Relaxed structures from a DFT study of Ru at the Σ5 (210)[001] symmetric tilt grain boundary in fcc Cu

They can include metastable forms and reference structures, such as a clean host or a free molecule. Learned potentials proposed many of the starting structures, and made any amorphous part.

A periodic cell (Cu179Ru, net moment 0.7 μB), relaxed in r2SCAN with the first 30 atoms held:
180
Lattice="10.727 0 0 3.5757 7.9954 0 0 0 24.6857" pbc="T T T"
Cu 2.682 3.903 0
Cu 6.257 3.903 0
Cu 9.833 3.903 0
Cu 4.47 7.901 0
Cu 8.045 7.901 0
Cu 11.621 7.901 0
Cu 4.47 2.358 1.133
Cu 8.045 2.358 1.133
Cu 11.621 2.358 1.133
Cu 6.257 6.355 1.133
Cu 9.833 6.355 1.133
Cu 13.409 6.355 1.133
Cu 2.682 0.771 1.672
Cu 6.257 0.771 1.672
Cu 9.833 0.771 1.672
Cu 4.47 4.769 1.672
Cu 8.045 4.769 1.672
Cu 11.621 4.769 1.672
Cu 2.682 0.771 23.013
Cu 6.257 0.771 23.013
Cu 9.833 0.771 23.013
Cu 4.47 4.769 23.013
Cu 8.045 4.769 23.013
Cu 11.621 4.769 23.013
Cu 4.47 2.358 23.553
Cu 8.045 2.358 23.553
Cu 11.621 2.358 23.553
Cu 6.257 6.355 23.553
Cu 9.833 6.355 23.553
Cu 13.409 6.355 23.553
Cu 2.682 3.205 2.56
Cu 6.257 3.205 2.56
Cu 9.833 3.204 2.56
Cu 4.47 7.201 2.56
Cu 8.045 7.201 2.561
Cu 11.621 7.202 2.559
Cu 0.894 1.564 3.4
Cu 4.47 1.565 3.4
Cu 8.045 1.565 3.401
Cu 2.681 5.562 3.403
Cu 6.256 5.562 3.403
Cu 9.834 5.563 3.402
Cu 4.469 3.979 4.155
Cu 8.043 3.98 4.153
Cu 11.621 3.98 4.156
Cu 6.257 7.978 4.155
Cu 9.833 7.977 4.153
Cu 13.408 7.978 4.153
Cu 2.68 2.381 4.963
Cu 6.257 2.383 4.964
Cu 9.833 2.382 4.964
Cu 4.468 6.379 4.966
Cu 8.044 6.378 4.966
Cu 11.621 6.378 4.965
Cu 0.891 0.776 5.775
Cu 4.47 0.778 5.774
Cu 8.044 0.776 5.776
Cu 2.684 4.771 5.781
Cu 6.255 4.774 5.78
Cu 9.831 4.773 5.779
Cu 4.468 3.174 6.557
Cu 8.044 3.178 6.555
Cu 11.621 3.174 6.557
Cu 6.256 7.175 6.555
Cu 9.833 7.175 6.553
Cu 13.407 7.174 6.554
Cu 2.68 1.57 7.367
Cu 6.259 1.574 7.366
Cu 9.829 1.573 7.365
Cu 4.466 5.568 7.373
Cu 8.045 5.57 7.371
Cu 11.62 5.563 7.364
Cu 2.68 3.965 8.188
Cu 6.255 3.974 8.181
Cu 9.831 3.97 8.179
Cu 4.463 7.97 8.171
Cu 8.047 7.969 8.17
Cu 11.62 7.966 8.175
Cu 4.469 2.387 8.935
Cu 8.044 2.39 8.933
Cu 11.617 2.386 8.937
Cu 6.251 6.387 8.928
Cu 9.842 6.382 8.931
Cu 13.399 6.38 8.931
Cu 2.681 0.751 9.767
Cu 6.263 0.754 9.766
Cu 9.819 0.753 9.77
Cu 4.467 4.74 9.783
Cu 11.62 4.739 9.778
Cu 8.04 4.753 9.774
Cu 4.441 7.177 10.625
Cu 8.069 7.18 10.627
Cu 2.68 3.169 10.691
Cu 6.261 3.196 10.656
Cu 9.823 3.182 10.66
Cu 11.619 7.179 10.666
Cu 0.877 1.59 11.204
Cu 4.486 1.594 11.205
Cu 8.036 1.595 11.209
Cu 2.677 5.583 11.208
Cu 6.256 5.623 11.207
Cu 9.832 5.586 11.208
Cu 6.251 0.033 12.342
Cu 9.83 0.035 12.343
Ru 2.677 0.072 12.344
Cu 4.479 4.038 12.342
Cu 8.036 4.043 12.342
Cu 11.607 4.041 12.343
Cu 0.879 1.596 13.48
Cu 4.482 1.597 13.48
Cu 8.035 1.6 13.475
Cu 2.677 5.589 13.476
Cu 6.25 5.623 13.475
Cu 9.832 5.59 13.477
Cu 2.681 3.175 13.997
Cu 6.258 3.198 14.03
Cu 9.822 3.186 14.025
Cu 11.617 7.184 14.018
Cu 4.44 7.184 14.061
Cu 8.065 7.18 14.056
Cu 2.68 0.755 14.92
Cu 6.261 0.756 14.918
Cu 9.819 0.758 14.914
Cu 4.465 4.745 14.905
Cu 11.62 4.743 14.906
Cu 8.038 4.756 14.909
Cu 4.467 2.391 15.75
Cu 11.615 2.392 15.748
Cu 8.041 2.394 15.751
Cu 6.251 6.389 15.757
Cu 9.84 6.386 15.754
Cu 13.397 6.386 15.753
Cu 2.678 3.968 16.499
Cu 6.254 3.975 16.505
Cu 9.83 3.973 16.505
Cu 4.46 7.974 16.514
Cu 8.046 7.971 16.514
Cu 11.618 7.969 16.509
Cu 2.679 1.573 17.318
Cu 6.257 1.577 17.319
Cu 9.827 1.576 17.32
Cu 4.465 5.571 17.313
Cu 8.044 5.572 17.314
Cu 11.619 5.566 17.321
Cu 4.467 3.178 18.128
Cu 8.043 3.181 18.131
Cu 11.62 3.177 18.128
Cu 6.255 7.178 18.13
Cu 9.832 7.178 18.132
Cu 13.406 7.177 18.131
Cu 0.891 0.778 18.91
Cu 4.469 0.779 18.91
Cu 8.044 0.777 18.908
Cu 2.683 4.773 18.905
Cu 6.254 4.776 18.904
Cu 9.83 4.774 18.906
Cu 2.68 2.383 19.722
Cu 6.257 2.384 19.721
Cu 9.832 2.384 19.721
Cu 4.467 6.381 19.719
Cu 8.044 6.379 19.719
Cu 11.62 6.38 19.72
Cu 4.469 3.981 20.53
Cu 8.043 3.982 20.532
Cu 11.621 3.981 20.529
Cu 6.257 7.979 20.53
Cu 9.832 7.979 20.532
Cu 13.408 7.979 20.533
Cu 0.894 1.564 21.286
Cu 4.469 1.565 21.285
Cu 8.045 1.565 21.285
Cu 2.681 5.562 21.283
Cu 6.256 5.563 21.283
Cu 9.834 5.563 21.283
Cu 2.682 3.206 22.125
Cu 6.257 3.205 22.125
Cu 9.834 3.205 22.125
Cu 4.469 7.201 22.126
Cu 8.044 7.202 22.125
Cu 11.621 7.202 22.125

A periodic cell (Cu179Ru, net moment 0.4 μB), relaxed in r2SCAN with the first 30 atoms held:
180
Lattice="10.727 0 0 3.5757 7.9954 0 0 0 24.6857" pbc="T T T"
Cu 2.682 3.903 0
Cu 6.257 3.903 0
Cu 9.833 3.903 0
Cu 4.47 7.901 0
Cu 8.045 7.901 0
Cu 11.621 7.901 0
Cu 4.47 2.358 1.133
Cu 8.045 2.358 1.133
Cu 11.621 2.358 1.133
Cu 6.257 6.355 1.133
Cu 9.833 6.355 1.133
Cu 13.409 6.355 1.133
Cu 2.682 0.771 1.672
Cu 6.257 0.771 1.672
Cu 9.833 0.771 1.672
Cu 4.47 4.769 1.672
Cu 8.045 4.769 1.672
Cu 11.621 4.769 1.672
Cu 2.682 0.771 23.013
Cu 6.257 0.771 23.013
Cu 9.833 0.771 23.013
Cu 4.47 4.769 23.013
Cu 8.045 4.769 23.013
Cu 11.621 4.769 23.013
Cu 4.47 2.358 23.553
Cu 8.045 2.358 23.553
Cu 11.621 2.358 23.553
Cu 6.257 6.355 23.553
Cu 9.833 6.355 23.553
Cu 13.409 6.355 23.553
Cu 2.681 3.201 2.561
Cu 6.259 3.202 2.562
Cu 9.833 3.2 2.564
Cu 4.468 7.198 2.56
Cu 8.046 7.2 2.562
Cu 11.621 7.198 2.56
Cu 0.891 1.558 3.401
Cu 4.47 1.56 3.401
Cu 8.045 1.56 3.402
Cu 2.679 5.556 3.402
Cu 6.259 5.558 3.402
Cu 9.831 5.556 3.403
Cu 4.468 3.973 4.154
Cu 8.047 3.972 4.157
Cu 11.617 3.972 4.156
Cu 6.253 7.971 4.154
Cu 9.836 7.97 4.157
Cu 13.406 7.969 4.155
Cu 2.677 2.374 4.965
Cu 6.26 2.373 4.966
Cu 9.832 2.37 4.972
Cu 4.467 6.369 4.964
Cu 8.046 6.37 4.966
Cu 11.619 6.367 4.965
Cu 0.888 0.765 5.781
Cu 4.468 0.764 5.77
Cu 8.047 0.763 5.783
Cu 2.677 4.76 5.779
Cu 6.258 4.76 5.776
Cu 9.832 4.756 5.79
Cu 4.468 3.163 6.553
Cu 8.048 3.159 6.562
Cu 11.612 3.159 6.563
Cu 6.253 7.158 6.551
Cu 9.834 7.158 6.557
Cu 13.405 7.159 6.555
Cu 9.828 1.549 7.382
Cu 2.682 1.554 7.361
Cu 6.254 1.553 7.364
Cu 8.045 5.548 7.365
Cu 4.468 5.551 7.364
Cu 11.615 5.551 7.369
Cu 9.83 3.939 8.219
Cu 2.675 3.951 8.177
Cu 6.258 3.95 8.177
Cu 8.041 7.944 8.164
Cu 11.619 7.945 8.187
Cu 4.466 7.951 8.179
Cu 4.466 2.372 8.928
Cu 8.034 2.359 8.944
Cu 11.626 2.362 8.942
Cu 6.255 6.363 8.927
Cu 9.826 6.366 8.931
Cu 13.409 6.364 8.928
Cu 2.696 0.723 9.757
Cu 6.231 0.72 9.762
Cu 9.832 0.711 9.796
Cu 4.468 4.732 9.769
Cu 8.034 4.739 9.774
Cu 11.622 4.742 9.778
Cu 2.687 3.177 10.655
Cu 6.243 3.169 10.657
Cu 4.478 7.155 10.661
Cu 8.033 7.166 10.655
Cu 11.613 7.153 10.669
Ru 9.827 3.123 10.753
Cu 0.961 1.539 11.212
Cu 7.972 1.53 11.213
Cu 4.46 1.582 11.206
Cu 2.686 5.585 11.205
Cu 6.253 5.577 11.209
Cu 9.82 5.605 11.215
Cu 2.695 0.031 12.348
Cu 6.225 0.037 12.346
Cu 9.836 0.075 12.341
Cu 4.464 4.051 12.342
Cu 11.65 4.081 12.349
Cu 8.004 4.071 12.353
Cu 0.895 1.639 13.468
Cu 4.46 1.62 13.474
Cu 8.041 1.639 13.468
Cu 2.689 5.637 13.472
Cu 6.241 5.619 13.48
Cu 9.83 5.621 13.48
Cu 2.687 3.223 14.029
Cu 6.239 3.211 14.031
Cu 9.833 3.217 13.976
Cu 4.468 7.222 14.026
Cu 8.037 7.201 14.037
Cu 11.619 7.216 14.011
Cu 2.676 0.784 14.905
Cu 6.256 0.778 14.899
Cu 9.829 0.785 14.9
Cu 4.463 4.781 14.918
Cu 8.036 4.77 14.906
Cu 11.624 4.779 14.903
Cu 4.465 2.414 15.749
Cu 8.044 2.415 15.743
Cu 11.616 2.418 15.743
Cu 9.833 6.411 15.745
Cu 13.405 6.418 15.748
Cu 6.251 6.415 15.752
Cu 0.89 0.001 16.502
Cu 2.677 3.995 16.506
Cu 6.254 3.993 16.506
Cu 9.831 3.991 16.487
Cu 8.043 7.994 16.502
Cu 11.618 7.994 16.497
Cu 2.678 1.595 17.314
Cu 6.257 1.593 17.311
Cu 9.831 1.595 17.312
Cu 4.465 5.594 17.316
Cu 8.044 5.59 17.31
Cu 11.619 5.59 17.309
Cu 4.468 3.197 18.128
Cu 8.045 3.195 18.125
Cu 11.617 3.197 18.127
Cu 6.256 7.197 18.127
Cu 9.832 7.194 18.123
Cu 13.405 7.196 18.128
Cu 0.892 0.793 18.903
Cu 4.469 0.793 18.904
Cu 8.043 0.793 18.902
Cu 2.679 4.79 18.905
Cu 6.257 4.792 18.902
Cu 9.832 4.788 18.897
Cu 2.68 2.395 19.719
Cu 6.257 2.396 19.717
Cu 9.832 2.395 19.718
Cu 4.468 6.394 19.718
Cu 8.046 6.393 19.715
Cu 11.619 6.392 19.716
Cu 4.47 3.991 20.53
Cu 8.045 3.991 20.527
Cu 11.619 3.991 20.53
Cu 6.258 7.99 20.531
Cu 9.833 7.988 20.528
Cu 13.407 7.989 20.53
Cu 0.893 1.571 21.282
Cu 4.47 1.572 21.283
Cu 8.044 1.572 21.281
Cu 2.681 5.569 21.282
Cu 6.258 5.57 21.281
Cu 9.832 5.569 21.28
Cu 2.682 3.208 22.124
Cu 6.258 3.208 22.124
Cu 9.832 3.208 22.124
Cu 4.47 7.205 22.125
Cu 8.045 7.205 22.124
Cu 11.62 7.205 22.125

A periodic cell (Cu179Ru), relaxed in r2SCAN with the first 30 atoms held:
180
Lattice="10.727 0 0 3.5757 7.9954 0 0 0 24.6857" pbc="T T T"
Cu 2.682 3.903 0
Cu 6.257 3.903 0
Cu 9.833 3.903 0
Cu 4.47 7.901 0
Cu 8.045 7.901 0
Cu 11.621 7.901 0
Cu 4.47 2.358 1.133
Cu 8.045 2.358 1.133
Cu 11.621 2.358 1.133
Cu 6.257 6.355 1.133
Cu 9.833 6.355 1.133
Cu 13.409 6.355 1.133
Cu 2.682 0.771 1.672
Cu 6.257 0.771 1.672
Cu 9.833 0.771 1.672
Cu 4.47 4.769 1.672
Cu 8.045 4.769 1.672
Cu 11.621 4.769 1.672
Cu 2.682 0.771 23.013
Cu 6.257 0.771 23.013
Cu 9.833 0.771 23.013
Cu 4.47 4.769 23.013
Cu 8.045 4.769 23.013
Cu 11.621 4.769 23.013
Cu 4.47 2.358 23.553
Cu 8.045 2.358 23.553
Cu 11.621 2.358 23.553
Cu 6.257 6.355 23.553
Cu 9.833 6.355 23.553
Cu 13.409 6.355 23.553
Cu 2.681 3.205 2.558
Cu 6.257 3.205 2.559
Cu 9.834 3.205 2.559
Cu 4.47 7.203 2.56
Cu 8.045 7.201 2.56
Cu 11.622 7.201 2.558
Cu 0.894 1.565 3.401
Cu 4.469 1.566 3.399
Cu 8.045 1.566 3.4
Cu 2.685 5.563 3.404
Cu 6.255 5.564 3.402
Cu 9.832 5.564 3.402
Cu 4.468 3.979 4.155
Cu 8.043 3.983 4.152
Cu 11.622 3.981 4.153
Cu 6.257 7.979 4.156
Cu 9.832 7.98 4.151
Cu 13.408 7.979 4.152
Cu 2.681 2.381 4.965
Cu 6.257 2.384 4.964
Cu 9.833 2.384 4.961
Cu 4.468 6.38 4.969
Cu 8.044 6.382 4.967
Cu 11.621 6.379 4.961
Cu 0.89 0.776 5.776
Cu 4.469 0.775 5.775
Cu 8.046 0.778 5.773
Cu 2.68 4.771 5.781
Cu 6.255 4.777 5.778
Cu 9.834 4.774 5.774
Cu 8.045 3.179 6.55
Cu 4.468 3.177 6.555
Cu 11.62 3.176 6.556
Cu 6.252 7.176 6.557
Cu 9.84 7.174 6.552
Cu 13.403 7.173 6.554
Cu 2.681 1.577 7.366
Cu 6.259 1.575 7.363
Cu 9.827 1.575 7.364
Cu 4.461 5.563 7.372
Cu 8.047 5.574 7.36
Cu 11.621 5.566 7.368
Cu 2.68 3.966 8.191
Cu 6.261 3.976 8.174
Cu 9.826 3.978 8.174
Cu 4.452 7.964 8.174
Cu 8.06 7.966 8.171
Cu 11.619 7.975 8.175
Cu 4.485 2.404 8.941
Cu 8.043 2.401 8.934
Cu 11.6 2.395 8.939
Cu 6.253 6.37 8.923
Cu 9.84 6.39 8.936
Cu 13.398 6.385 8.938
Ru 2.68 0.758 9.827
Cu 6.267 0.767 9.771
Cu 9.815 0.758 9.775
Cu 11.616 4.747 9.773
Cu 4.463 4.759 9.79
Cu 8.047 4.776 9.774
Cu 2.676 3.193 10.691
Cu 6.277 3.231 10.657
Cu 9.807 3.209 10.653
Cu 4.42 7.185 10.684
Cu 8.089 7.193 10.683
Cu 11.615 7.194 10.654
Cu 0.825 1.633 11.245
Cu 4.534 1.644 11.244
Cu 8.037 1.612 11.214
Cu 2.651 5.595 11.218
Cu 6.258 5.646 11.208
Cu 9.85 5.599 11.217
Cu 4.472 4.071 12.345
Cu 8.04 4.063 12.341
Cu 6.271 0.042 12.358
Cu 9.81 0.042 12.358
Cu 2.679 0.069 12.36
Cu 11.611 4.044 12.355
Cu 0.896 1.583 13.503
Cu 4.459 1.583 13.501
Cu 8.043 1.589 13.481
Cu 2.678 5.591 13.482
Cu 6.256 5.586 13.48
Cu 9.827 5.594 13.482
Cu 2.681 3.181 14.027
Cu 6.251 3.173 14.006
Cu 9.83 3.173 14.01
Cu 4.47 7.17 14.035
Cu 8.038 7.172 14.037
Cu 11.617 7.174 14.038
Cu 2.678 0.741 14.933
Cu 6.256 0.745 14.915
Cu 9.828 0.743 14.917
Cu 4.467 4.738 14.909
Cu 8.043 4.734 14.906
Cu 11.616 4.739 14.91
Cu 4.467 2.386 15.76
Cu 8.04 2.383 15.75
Cu 11.618 2.385 15.76
Cu 6.255 6.377 15.753
Cu 9.829 6.38 15.755
Cu 13.406 6.379 15.755
Cu 2.679 3.966 16.509
Cu 6.255 3.963 16.501
Cu 9.829 3.963 16.502
Cu 4.464 7.961 16.515
Cu 8.047 7.962 16.513
Cu 11.618 7.963 16.511
Cu 2.68 1.569 17.325
Cu 6.255 1.568 17.32
Cu 9.83 1.568 17.318
Cu 4.468 5.563 17.317
Cu 8.043 5.563 17.316
Cu 11.618 5.564 17.317
Cu 4.469 3.174 18.134
Cu 8.043 3.173 18.13
Cu 11.618 3.174 18.132
Cu 6.256 7.17 18.129
Cu 9.832 7.169 18.134
Cu 13.405 7.17 18.134
Cu 0.892 0.774 18.909
Cu 4.468 0.772 18.91
Cu 8.044 0.772 18.909
Cu 2.679 4.77 18.909
Cu 6.256 4.769 18.906
Cu 9.831 4.769 18.905
Cu 2.681 2.38 19.724
Cu 6.257 2.379 19.722
Cu 9.831 2.378 19.721
Cu 4.469 6.376 19.72
Cu 8.044 6.375 19.72
Cu 11.619 6.375 19.723
Cu 4.469 3.979 20.532
Cu 8.045 3.977 20.532
Cu 11.619 3.978 20.532
Cu 6.257 7.976 20.53
Cu 9.832 7.976 20.532
Cu 13.408 7.976 20.532
Cu 0.893 1.562 21.286
Cu 4.47 1.563 21.285
Cu 8.045 1.562 21.285
Cu 2.682 5.56 21.285
Cu 6.258 5.559 21.284
Cu 9.832 5.559 21.284
Cu 2.682 3.203 22.126
Cu 6.257 3.203 22.125
Cu 9.833 3.202 22.125
Cu 4.47 7.2 22.124
Cu 8.045 7.201 22.125
Cu 11.621 7.201 22.125

A periodic cell (Cu179Ru), relaxed in r2SCAN with the first 30 atoms held:
180
Lattice="10.727 0 0 3.5757 7.9954 0 0 0 24.6857" pbc="T T T"
Cu 2.682 3.903 0
Cu 6.257 3.903 0
Cu 9.833 3.903 0
Cu 4.47 7.901 0
Cu 8.045 7.901 0
Cu 11.621 7.901 0
Cu 4.47 2.358 1.133
Cu 8.045 2.358 1.133
Cu 11.621 2.358 1.133
Cu 6.257 6.355 1.133
Cu 9.833 6.355 1.133
Cu 13.409 6.355 1.133
Cu 2.682 0.771 1.672
Cu 6.257 0.771 1.672
Cu 9.833 0.771 1.672
Cu 4.47 4.769 1.672
Cu 8.045 4.769 1.672
Cu 11.621 4.769 1.672
Cu 2.682 0.771 23.013
Cu 6.257 0.771 23.013
Cu 9.833 0.771 23.013
Cu 4.47 4.769 23.013
Cu 8.045 4.769 23.013
Cu 11.621 4.769 23.013
Cu 4.47 2.358 23.553
Cu 8.045 2.358 23.553
Cu 11.621 2.358 23.553
Cu 6.257 6.355 23.553
Cu 9.833 6.355 23.553
Cu 13.409 6.355 23.553
Cu 2.684 3.204 2.557
Cu 6.257 3.203 2.558
Cu 9.831 3.202 2.558
Cu 4.469 7.202 2.562
Cu 8.042 7.201 2.559
Cu 11.624 7.199 2.561
Cu 0.894 1.564 3.401
Cu 4.47 1.565 3.401
Cu 8.043 1.561 3.401
Cu 2.684 5.561 3.401
Cu 6.255 5.563 3.401
Cu 9.83 5.561 3.4
Cu 11.62 3.98 4.142
Cu 9.831 7.971 4.148
Cu 4.472 3.979 4.154
Cu 8.04 3.978 4.15
Cu 6.257 7.979 4.156
Cu 13.408 7.975 4.158
Cu 2.685 2.379 4.959
Cu 6.258 2.378 4.965
Cu 9.825 2.377 4.958
Cu 4.471 6.38 4.967
Cu 8.043 6.376 4.964
Cu 11.618 6.374 4.966
Cu 0.889 0.775 5.779
Cu 4.48 0.768 5.775
Cu 8.033 0.765 5.776
Cu 2.685 4.774 5.772
Cu 6.258 4.77 5.779
Cu 9.825 4.772 5.771
Cu 11.617 3.184 6.521
Cu 4.474 3.171 6.554
Cu 8.037 3.173 6.555
Cu 6.259 7.173 6.552
Cu 9.829 7.167 6.561
Cu 13.404 7.164 6.557
Cu 2.699 1.564 7.352
Cu 6.255 1.567 7.377
Cu 9.81 1.56 7.353
Cu 4.478 5.564 7.367
Cu 8.035 5.571 7.371
Cu 11.614 5.565 7.369
Cu 2.697 3.987 8.167
Cu 6.256 3.964 8.188
Cu 9.809 3.987 8.168
Cu 4.47 7.945 8.171
Cu 8.041 7.967 8.187
Cu 11.615 7.962 8.188
Cu 4.46 2.389 8.94
Cu 8.049 2.384 8.941
Ru 11.615 2.388 8.944
Cu 6.258 6.378 8.941
Cu 9.823 6.392 8.944
Cu 13.407 6.384 8.938
Cu 2.685 0.737 9.794
Cu 9.823 0.731 9.797
Cu 6.25 0.758 9.785
Cu 4.465 4.747 9.785
Cu 8.043 4.745 9.786
Cu 11.614 4.784 9.784
Cu 2.67 3.194 10.68
Cu 6.252 3.185 10.668
Cu 9.833 3.188 10.686
Cu 4.471 7.173 10.668
Cu 8.043 7.184 10.671
Cu 11.606 7.19 10.677
Cu 4.459 1.605 11.217
Cu 8.043 1.606 11.217
Cu 2.676 5.606 11.216
Cu 6.256 5.594 11.217
Cu 9.823 5.594 11.22
Cu 0.89 1.569 11.264
Cu 6.248 0.054 12.349
Cu 4.465 4.05 12.348
Cu 2.681 0.042 12.36
Cu 9.826 0.044 12.359
Cu 8.035 4.045 12.35
Cu 11.62 4.05 12.358
Cu 0.892 1.594 13.519
Cu 4.47 1.601 13.484
Cu 8.035 1.6 13.483
Cu 2.677 5.594 13.482
Cu 6.255 5.603 13.484
Cu 9.829 5.594 13.482
Cu 2.683 3.188 14.029
Cu 6.251 3.194 14.029
Cu 9.826 3.186 14.026
Cu 4.464 7.186 14.025
Cu 8.048 7.186 14.028
Cu 11.613 7.184 14.025
Cu 2.688 0.755 14.918
Cu 6.254 0.757 14.917
Cu 9.82 0.755 14.917
Cu 4.467 4.759 14.915
Cu 8.04 4.756 14.914
Cu 11.617 4.75 14.91
Cu 4.468 2.398 15.756
Cu 8.04 2.397 15.754
Cu 11.618 2.4 15.766
Cu 6.255 6.395 15.756
Cu 9.83 6.392 15.753
Cu 13.405 6.392 15.753
Cu 2.681 3.977 16.509
Cu 6.254 3.978 16.51
Cu 9.828 3.978 16.507
Cu 4.467 7.975 16.505
Cu 8.044 7.974 16.511
Cu 11.616 7.972 16.509
Cu 2.681 1.578 17.319
Cu 6.256 1.577 17.32
Cu 9.83 1.578 17.316
Cu 4.468 5.576 17.321
Cu 8.043 5.575 17.32
Cu 11.619 5.573 17.315
Cu 4.469 3.183 18.134
Cu 8.043 3.183 18.133
Cu 11.619 3.184 18.136
Cu 6.255 7.18 18.134
Cu 9.832 7.179 18.132
Cu 13.407 7.18 18.132
Cu 0.892 0.78 18.906
Cu 4.468 0.78 18.908
Cu 8.044 0.78 18.907
Cu 2.68 4.779 18.907
Cu 6.257 4.778 18.91
Cu 9.832 4.778 18.908
Cu 2.681 2.386 19.721
Cu 6.256 2.386 19.722
Cu 9.831 2.384 19.72
Cu 4.468 6.383 19.723
Cu 8.045 6.383 19.722
Cu 11.62 6.382 19.719
Cu 4.469 3.985 20.533
Cu 8.045 3.984 20.533
Cu 11.62 3.984 20.534
Cu 6.257 7.982 20.533
Cu 9.832 7.982 20.53
Cu 13.408 7.981 20.533
Cu 0.894 1.566 21.284
Cu 4.469 1.567 21.284
Cu 8.045 1.566 21.284
Cu 2.681 5.564 21.284
Cu 6.258 5.565 21.285
Cu 9.834 5.564 21.284
Cu 2.682 3.206 22.126
Cu 6.258 3.206 22.125
Cu 9.832 3.205 22.125
Cu 4.47 7.203 22.126
Cu 8.046 7.203 22.125
Cu 11.62 7.202 22.124
